Relaxed surfaces of TiWB (Cmcm)

Miller indices refer to the conventional cell with roughly a = 3.2 Å, b = 14.9 Å, c = 3.1 Å. A slab's termination, or an adsorbate's site, needn't be the most stable one. Unless it was free, the lattice is the bulk crystal's, which may come from another functional.

A (010) slab (2 B, 2 Ti and 2 W atoms), relaxed in RPBE with the first 2 atoms held:
6
Lattice="3.1194 0 0 0 3.2521 0 0 0 20.4655" pbc="T T F"
W 0.78 0 6.246
W 2.34 1.626 7.605
Ti 0.78 0 9.337
B 2.34 1.626 10.106
B 0.78 1.626 11.06
Ti 2.34 0 11.751

A (010) slab with CO added as an adsorbate (8 B, 1 C, 1 O, 8 Ti and 8 W atoms), relaxed in RPBE with the first 8 atoms held:
26
Lattice="0 6.5042 0 -6.2388 -3.2521 0 0 0 20.4655" pbc="T T F"
W -5.459 0 6.246
W -2.34 0 6.246
W -5.459 3.252 6.246
W -2.34 3.252 6.246
W -3.899 -1.626 7.605
W -3.899 1.626 7.605
W -0.78 1.626 7.605
W -0.78 4.878 7.605
Ti -5.463 0.004 9.332
Ti -2.34 0.012 9.318
Ti -2.34 3.231 9.318
Ti -5.455 3.256 9.332
B -3.923 -1.62 10.058
B -0.756 4.884 10.058
B -3.903 1.629 10.153
B -0.776 1.629 10.153
B -2.34 4.879 10.922
B -2.34 1.598 11.048
B -5.462 -1.619 11.081
B -5.455 1.633 11.081
Ti -3.842 -0.076 11.792
Ti -0.837 -0.076 11.792
Ti -3.79 3.336 11.837
Ti -0.889 3.336 11.837
C -2.34 5.005 12.57
O -2.339 3.761 13.28

A (010) slab with CO added as an adsorbate (8 B, 1 C, 1 O, 8 Ti and 8 W atoms), relaxed in RPBE with the first 16 atoms held:
26
Lattice="0 6.5042 0 -6.2388 -3.2521 0 0 0 20.4655" pbc="T T F"
Ti -3.899 0 6.227
Ti -0.78 0 6.227
Ti -3.899 3.252 6.227
Ti -0.78 3.252 6.227
B -5.459 -1.626 6.919
B -5.459 1.626 6.919
B -2.34 1.626 6.919
B -2.34 4.878 6.919
B -3.899 -1.626 7.869
B -3.899 1.626 7.869
B -0.78 1.626 7.869
B -0.78 4.878 7.869
Ti -5.459 0 8.649
Ti -2.34 0 8.649
Ti -5.459 3.252 8.649
Ti -2.34 3.252 8.649
W -3.899 -1.629 10.277
W -3.899 1.641 10.406
W -0.777 1.605 10.392
W -0.783 4.857 10.392
W -5.425 -0.123 11.823
W -2.375 -0.122 11.823
W -5.462 3.362 11.812
W -2.336 3.362 11.813
C -3.899 -1.824 12.574
O -3.9 -0.629 13.326
